Relaxed structures: Fm-3m Pt(100) on Pm-3m BaMoO3(100)

2 cells of Pt(100) on 1 of BaMoO3(100), with [010] along [010]; the film is strained by +2.4% and +2.4% in the plane and −4.1% along its normal. The learned potential PET-MAD placed the film on the substrate, for up to three pairs of terminations. DFT then relaxed up to 6 Å on each side of the interface, with the rest of the substrate held and the rest of the film rigid, and the same atoms of each slab alone.

The interface (Ba3Mo3O9Pt12), relaxed in r2SCAN+rVV10:
27
Lattice="4.0299 0 0 0 4.0299 0 0 0 35.84" pbc="T T F"
O 2.015 2.011 7.122
Ba 0.002 4.027 7.204
O 0.001 2.013 9.115
Mo 2.015 2.013 9.132
O 2.018 4.027 9.114
O 2.017 2.016 11.167
Ba 4.027 4.026 11.17
O 0.01 2.014 13.17
Mo 2.026 2.014 13.197
O 2.025 4.029 13.175
O 2.046 2.014 15.215
Ba 4.027 0 15.263
O 0.024 2.015 16.942
O 1.982 4.029 17.156
Mo 1.969 2.015 17.294
Pt 1.424 0.003 19.275
Pt 3.473 2.017 19.364
Pt 1.529 2.017 21.24
Pt 3.578 0.002 21.255
Pt 1.58 0.002 23.121
Pt 3.596 2.017 23.124
Pt 3.591 0.002 24.971
Pt 1.576 2.017 24.971
Pt 1.578 0.002 26.854
Pt 3.593 2.017 26.854
Pt 3.593 0.003 28.689
Pt 1.578 2.018 28.689

The strained slab of Fm-3m Pt(100) alone (Pt12), relaxed in r2SCAN+rVV10:
12
Lattice="4.0299 0 0 0 4.0299 0 0 0 22.4" pbc="T T F"
Pt 1.905 0.009 6.603
Pt 3.92 2.024 6.603
Pt 3.92 0.009 8.417
Pt 1.905 2.024 8.417
Pt 1.905 0.009 10.272
Pt 3.92 2.024 10.272
Pt 3.92 0.009 12.142
Pt 1.905 2.024 12.142
Pt 1.907 0.009 14.024
Pt 3.922 2.024 14.024
Pt 3.922 0.01 15.859
Pt 1.907 2.025 15.859

The interface (Ba3Mo3O9Pt12), relaxed in r2SCAN+rVV10:
27
Lattice="4.0299 0 0 0 4.0299 0 0 0 35.84" pbc="T T F"
O 0.001 2.014 6.708
O 2.017 4.027 6.705
Mo 2.016 2.017 6.793
O 2.017 2.012 8.725
Ba 4.028 4.029 8.661
O 0.001 2.014 10.743
O 2.018 4.029 10.742
Mo 2.015 2.015 10.755
O 2.015 2.015 12.734
Ba 0 0 12.803
O 2.015 0.001 14.747
O 0 2.015 14.747
Mo 2.015 2.016 14.808
O 2.015 2.016 16.649
Ba 4.029 0.003 17.16
Pt 2.013 0.005 19.863
Pt 4.028 2.02 19.863
Pt 4.028 0.005 21.724
Pt 2.013 2.02 21.705
Pt 2.013 0.005 23.58
Pt 4.027 2.02 23.58
Pt 4.027 0.005 25.447
Pt 2.013 2.02 25.447
Pt 2.014 0.005 27.329
Pt 4.029 2.02 27.329
Pt 0 0.006 29.164
Pt 2.015 2.021 29.164
